Relaxed structures: Re(0001) on TaN-ended TaN(11−21) (ε-TaN structure)

The metal film is strained to fit the substrate, and the learned potential PET-MAD placed it. DFT then relaxed the substrate's upper half and the film's two nearest planes, with the rest of the film rigid.

The substrate's slab alone (45 N and 45 Ta atoms), relaxed in r2SCAN+rVV10:
90
Lattice="-6.792 5.886 0 -4.2553 -11.7721 0 0 0 28.8345" pbc="T T F"
N -5.984 -9.037 5.5
N -6.83 -3.151 5.5
N -7.675 2.735 5.5
Ta -6.024 -7.31 6.257
N -9.786 -4.206 6.33
N -3.84 -4.206 6.33
Ta -6.869 -1.424 6.257
Ta -0.923 -1.423 6.257
N -4.685 1.68 6.33
N -7.379 -5.824 6.574
N -8.225 0.062 6.574
N -2.278 0.062 6.574
Ta -4.994 -10.115 6.729
Ta -5.839 -4.229 6.729
Ta -6.685 1.657 6.729
Ta -9.409 -6.07 6.825
Ta -3.463 -6.07 6.825
Ta -4.309 -0.184 6.825
Ta -8.807 -3.234 7.735
Ta -2.861 -3.234 7.735
Ta -3.707 2.652 7.735
N -5.143 -5.962 8.11
N -5.989 -0.076 8.11
N -0.043 -0.076 8.11
N -6.184 -9.804 8.535
N -8.818 -7.451 8.486
N -2.871 -7.451 8.486
N -7.03 -3.917 8.535
N -3.717 -1.565 8.486
N -7.876 1.968 8.535
Ta -4.934 -7.989 8.735
Ta -7.198 -6.026 8.731
Ta -5.779 -2.103 8.735
Ta -8.044 -0.139 8.731
Ta -2.097 -0.139 8.731
Ta -6.625 3.783 8.735
Ta -10.202 -4.91 9.685
Ta -4.255 -4.91 9.685
Ta -5.101 0.976 9.685
N -6.565 -7.569 10.104
N -7.411 -1.683 10.104
N -1.464 -1.683 10.104
N -4.271 -9.15 10.471
N -8.434 -5.537 10.457
N -2.487 -5.537 10.457
N -5.117 -3.263 10.471
N -3.333 0.349 10.457
N -5.963 2.623 10.471
Ta -6.385 -9.643 10.663
Ta -8.624 -7.693 10.658
Ta -7.231 -3.757 10.663
Ta -9.47 -1.807 10.658
Ta -3.524 -1.807 10.658
Ta -8.076 2.129 10.663
Ta -5.675 -6.558 11.634
Ta -6.521 -0.672 11.634
Ta -0.575 -0.672 11.634
N -8.788 -3.29 12.105
N -2.842 -3.29 12.105
N -3.687 2.596 12.105
N -3.882 -7.19 12.362
N -6.557 -4.873 12.363
N -4.728 -1.304 12.362
N -7.402 1.013 12.363
N -1.456 1.013 12.363
N -5.574 4.582 12.362
Ta -4.093 -9.338 12.616
Ta -8.653 -5.385 12.614
Ta -2.706 -5.385 12.614
Ta -4.939 -3.452 12.616
Ta -3.552 0.501 12.614
Ta -5.785 2.434 12.616
Ta -7.022 -8.111 13.612
Ta -7.868 -2.225 13.612
Ta -1.921 -2.225 13.612
N -10.281 -5.008 13.939
N -4.335 -5.008 13.939
N -5.18 0.878 13.939
N -5.268 -8.83 14.389
Ta -4.155 -7.022 14.376
N -7.987 -6.475 14.387
Ta -6.356 -5.117 14.376
N -6.113 -2.944 14.389
Ta -5 -1.136 14.376
N -8.832 -0.589 14.387
N -2.886 -0.589 14.387
Ta -7.201 0.769 14.376
Ta -1.255 0.769 14.376
N -6.959 2.942 14.389
Ta -5.846 4.75 14.376

The strained film alone (64 Re atoms), relaxed in r2SCAN+rVV10:
64
Lattice="-6.792 5.886 0 -4.2553 -11.7721 0 0 0 28.8345" pbc="T T F"
Re -4.235 -9.844 16.73
Re -6.89 -9.477 16.73
Re -4.977 -7.269 16.73
Re -7.631 -6.901 16.73
Re -10.286 -6.534 16.73
Re -3.064 -5.062 16.73
Re -5.718 -4.694 16.73
Re -8.373 -4.326 16.73
Re -1.151 -2.855 16.73
Re -3.805 -2.487 16.73
Re -6.46 -2.119 16.73
Re -9.114 -1.751 16.73
Re -1.893 -0.28 16.73
Re -4.547 0.088 16.73
Re -7.201 0.456 16.73
Re -5.289 2.663 16.73
Re -4.669 -11.403 18.826
Re -5.411 -8.827 18.826
Re -8.065 -8.46 18.826
Re -3.498 -6.62 18.826
Re -6.153 -6.252 18.826
Re -8.807 -5.884 18.826
Re -4.24 -4.045 18.826
Re -6.894 -3.677 18.826
Re -9.549 -3.309 18.826
Re -2.327 -1.838 18.826
Re -4.981 -1.47 18.826
Re -7.636 -1.102 18.826
Re -3.068 0.737 18.826
Re -5.723 1.105 18.826
Re -8.377 1.473 18.826
Re -6.465 3.68 18.826
Re -4.196 -9.88 21.09
Re -6.85 -9.512 21.09
Re -4.937 -7.305 21.09
Re -7.592 -6.937 21.09
Re -10.246 -6.569 21.09
Re -3.025 -5.098 21.09
Re -5.679 -4.73 21.09
Re -8.333 -4.362 21.09
Re -1.112 -2.89 21.09
Re -3.766 -2.523 21.09
Re -6.421 -2.155 21.09
Re -9.075 -1.787 21.09
Re -1.853 -0.315 21.09
Re -4.508 0.052 21.09
Re -7.162 0.42 21.09
Re -5.249 2.628 21.09
Re -4.586 -11.474 23.315
Re -5.328 -8.899 23.315
Re -7.982 -8.531 23.315
Re -3.415 -6.692 23.315
Re -6.069 -6.324 23.315
Re -8.724 -5.956 23.315
Re -4.156 -4.117 23.315
Re -6.811 -3.749 23.315
Re -9.465 -3.381 23.315
Re -2.244 -1.909 23.315
Re -4.898 -1.542 23.315
Re -7.553 -1.174 23.315
Re -2.985 0.666 23.315
Re -5.64 1.034 23.315
Re -8.294 1.401 23.315
Re -6.381 3.609 23.315
